Relaxed surfaces of Li2NiSi (P42/mmc)

Miller indices refer to the conventional cell with roughly a = 4.0 Å, c = 5.7 Å. A slab's termination, or an adsorbate's site, needn't be the most stable one. Unless it was free, the lattice is the bulk crystal's, which may come from another functional.

A (112) slab (24 Li, 12 Ni and 12 Si atoms), relaxed in r2SCAN:
48
Lattice="5.7118 0 0 0 7.9873 0 0 0 24.0415" pbc="T T F"
Li 0.357 3.377 6.216
Li 2.499 7.371 6.216
Li 4.394 1.285 6.832
Li 4.174 5.279 6.832
Si 2.737 3.172 7.163
Si 0.119 7.165 7.163
Ni 1.239 1.285 7.285
Ni 1.617 5.279 7.285
Li 2.912 1.023 8.929
Li 5.656 5.017 8.929
Ni 4.373 2.949 8.977
Li 1.247 3.033 9.022
Ni 4.194 6.943 8.977
Li 1.609 7.026 9.022
Si 5.64 0.897 9.096
Si 2.927 4.891 9.096
Li 2.868 2.85 10.949
Li 5.7 6.844 10.949
Ni 1.421 0.835 11.028
Si 0.004 2.834 11.035
Ni 1.434 4.829 11.028
Si 2.852 6.828 11.035
Li 4.267 0.845 11.067
Li 4.3 4.839 11.067
Si 2.859 0.796 13.006
Li 1.411 2.785 12.975
Ni 4.277 2.795 13.014
Si 5.708 4.79 13.006
Li 1.445 6.778 12.975
Ni 4.29 6.788 13.014
Li 0.012 0.78 13.092
Li 2.844 4.774 13.092
Si 2.785 2.733 14.946
Si 0.071 6.727 14.946
Li 4.103 0.598 15.02
Li 4.464 4.591 15.02
Ni 1.517 0.681 15.065
Li 0.056 2.607 15.113
Ni 1.338 4.675 15.065
Li 2.8 6.601 15.113
Ni 4.095 2.345 16.756
Ni 4.473 6.339 16.756
Si 5.593 0.458 16.879
Si 2.974 4.452 16.879
Li 1.538 2.345 17.209
Li 1.318 6.339 17.209
Li 3.213 0.253 17.825
Li 5.355 4.247 17.825

A (101) slab (16 Li, 8 Ni and 8 Si atoms), relaxed in r2SCAN with the first 12 atoms held:
32
Lattice="4.0388 0 0 0 6.8909 0 0 0 26.3315" pbc="T T F"
Ni 0 3.34 11.12
Ni 2.019 6.786 11.12
Li 0 1.026 11.939
Si 2.019 4.471 11.939
Li 2.019 2.157 12.757
Li 0 5.602 12.757
Li 0 3.287 13.575
Si 2.019 6.733 13.575
Ni 0 0.973 14.393
Ni 2.019 4.418 14.393
Si 2.019 2.104 15.211
Li 0 5.549 15.211
Li 0 1.157 6.616
Si 2.019 4.534 7.187
Ni 0 5.699 7.72
Ni 2.019 2.282 8.092
Si 2.019 6.801 8.216
Li 0 3.424 8.427
Li 0 1.053 9.331
Li 2.019 4.588 9.561
Li 0 5.667 10.199
Si 2.019 2.228 10.376
Li 2.019 6.64 15.941
Li 0 3.257 16.049
Li 0 0.901 16.903
Si 2.019 4.381 16.976
Ni 2.019 2.043 17.56
Ni 0 5.502 17.812
Si 2.019 6.683 18.296
Li 0 3.162 18.517
Li 0 0.555 19.625
Li 2.019 4.551 19.593

A (113) slab (56 Li, 28 Ni and 28 Si atoms), relaxed in r2SCAN:
112
Lattice="5.7118 0 0 0 20.4526 0 0 0 24.9746" pbc="T T F"
Li 0.151 2.216 6.771
Li 1.187 10.681 6.98
Li 4.411 4.759 7.128
Li 3.419 0.293 7.17
Si 2.892 2.818 7.183
Li 2.678 6.892 7.312
Li 1.482 14.408 7.358
Li 5.553 16.922 7.351
Ni 1.608 4.641 7.676
Ni 4.339 14.897 7.861
Si 0.121 6.559 7.964
Li 4.579 8.839 8.014
Si 2.849 16.628 8.018
Li 1.578 18.878 8.095
Li 4.301 12.181 8.212
Ni 1.209 8.541 8.523
Ni 4 18.601 8.507
Si 5.457 20.396 8.703
Si 2.73 10.244 8.828
Li 1.533 1.661 8.888
Ni 4.279 1.943 8.929
Ni 1.498 12.192 9.098
Li 5.71 3.83 9.218
Si 2.887 3.863 9.4
Li 2.872 14.032 9.435
Si 5.701 14.023 9.445
Ni 4.201 5.828 9.709
Ni 1.294 16.009 9.716
Li 1.507 5.895 9.785
Li 4.343 16.11 9.855
Li 2.886 7.825 10.047
Li 5.706 18.031 10.075
Si 5.606 7.74 10.22
Si 2.689 17.912 10.244
Ni 1.375 19.933 10.528
Li 4.022 19.986 10.543
Ni 4.279 9.699 10.556
Li 1.249 9.803 10.611
Li 5.527 11.694 10.698
Si 5.666 1.421 10.827
Li 2.817 1.489 10.875
Si 2.878 11.668 10.906
Ni 1.389 3.389 11.292
Li 4.284 3.391 11.33
Li 1.351 13.527 11.406
Ni 4.24 13.612 11.4
Li 5.656 5.368 11.607
Si 2.823 5.33 11.677
Si 5.667 15.525 11.723
Li 2.751 15.561 11.683
Ni 1.372 7.287 12.118
Li 4.23 7.28 12.139
Ni 4.208 17.496 12.125
Li 1.3 17.505 12.189
Li 2.811 9.251 12.487
Si 5.657 9.251 12.487
Si 2.747 19.478 12.487
Li 5.598 19.478 12.487
Li 1.3 0.997 12.786
Ni 4.208 1.007 12.849
Li 4.23 11.223 12.836
Ni 1.372 11.216 12.856
Li 2.751 2.942 13.292
Si 5.667 2.978 13.252
Si 2.823 13.172 13.297
Li 5.656 13.135 13.367
Ni 4.24 4.891 13.574
Li 1.351 4.976 13.569
Li 4.284 15.111 13.645
Ni 1.389 15.113 13.683
Si 2.878 6.834 14.068
Li 2.817 17.013 14.1
Si 5.666 17.082 14.147
Li 5.527 6.809 14.276
Li 1.249 8.699 14.364
Ni 4.279 8.804 14.418
Ni 1.375 19.023 14.446
Li 4.022 18.969 14.431
Si 2.689 0.59 14.73
Si 5.606 10.762 14.755
Li 5.706 0.472 14.9
Li 2.886 10.678 14.928
Li 4.343 2.392 15.119
Li 1.507 12.608 15.19
Ni 1.294 2.493 15.258
Ni 4.201 12.675 15.265
Li 2.872 4.471 15.54
Si 5.701 4.48 15.53
Si 2.887 14.639 15.574
Li 5.71 14.672 15.756
Ni 1.498 6.311 15.876
Ni 4.279 16.559 16.045
Si 2.73 8.258 16.147
Li 1.533 16.841 16.086
Si 5.457 18.559 16.271
Ni 1.209 9.962 16.452
Ni 4 20.354 16.467
Li 4.301 6.321 16.763
Li 1.578 20.077 16.88
Si 2.849 1.874 16.957
Li 4.579 9.663 16.961
Si 0.121 11.944 17.01
Ni 4.339 3.605 17.113
Ni 1.608 13.861 17.298
Li 5.553 1.58 17.623
Li 1.482 4.095 17.616
Li 2.678 11.61 17.663
Li 4.411 13.744 17.846
Si 2.892 15.685 17.792
Li 3.419 18.21 17.805
Li 1.187 7.822 17.995
Li 0.151 16.286 18.203

A (001) slab (12 Li, 6 Ni and 6 Si atoms), relaxed in r2SCAN with the first 8 atoms held:
24
Lattice="4.0388 0 0 0 4.0388 0 0 0 29.4139" pbc="T T F"
Li 0 0 12.613
Si 2.019 2.019 12.613
Ni 2.019 0 14.009
Li 0 2.019 14.009
Li 0 0 15.405
Si 2.019 2.019 15.405
Li 2.019 0 16.801
Ni 0 2.019 16.801
Li 0 0 6.621
Si 2.019 2.019 7.271
Ni 2.019 0 8.36
Li 0 2.019 8.502
Li 0 0 9.737
Si 2.019 2.019 9.815
Li 2.019 0 11.222
Ni 0 2.019 11.209
Li 0 0 18.205
Si 2.019 2.019 18.181
Li 0 2.019 19.543
Ni 2.019 0 19.579
Li 0 0 21.02
Si 2.019 2.019 20.991
Ni 0 2.019 22.042
Li 2.019 0 22.798

A (100) slab (24 Li, 12 Ni and 12 Si atoms), relaxed in r2SCAN:
48
Lattice="4.0388 0 0 0 11.1665 0 0 0 26.1765" pbc="T T F"
Li 0 4.461 6.937
Li 0 1.467 6.955
Li 2.019 10.641 6.992
Ni 2.019 2.796 7.753
Li 0 8.372 8.091
Si 2.019 4.673 8.859
Ni 0 10.855 8.884
Si 2.019 1.028 9.008
Ni 0 5.909 9.014
Li 0 2.911 9.065
Si 2.019 7.128 9.217
Si 2.019 9.61 9.243
Li 0 1.275 10.919
Ni 2.019 2.752 10.888
Li 0 4.311 10.97
Li 0 7.101 11.046
Li 0 9.658 10.999
Li 2.019 5.68 11.126
Li 2.019 11.045 11.16
Ni 2.019 8.384 11.326
Li 0 2.79 12.919
Si 2.019 1.391 12.968
Si 2.019 4.184 12.952
Ni 0 5.579 13.092
Ni 0 11.162 13.084
Si 2.019 6.975 13.209
Si 2.019 9.767 13.225
Li 0 8.373 13.258
Ni 2.019 2.801 14.851
Li 2.019 5.462 15.016
Li 2.019 0.096 15.051
Li 0 1.518 15.131
Li 0 4.075 15.177
Li 0 9.894 15.207
Li 0 6.858 15.258
Ni 2.019 8.335 15.288
Si 2.019 4.026 16.934
Si 2.019 1.545 16.96
Li 0 8.494 17.111
Ni 0 0.326 17.163
Si 2.019 6.611 17.168
Ni 0 5.271 17.293
Si 2.019 10.256 17.318
Li 0 2.788 18.085
Ni 2.019 8.379 18.424
Li 2.019 5.058 19.184
Li 0 7.05 19.221
Li 0 10.044 19.239
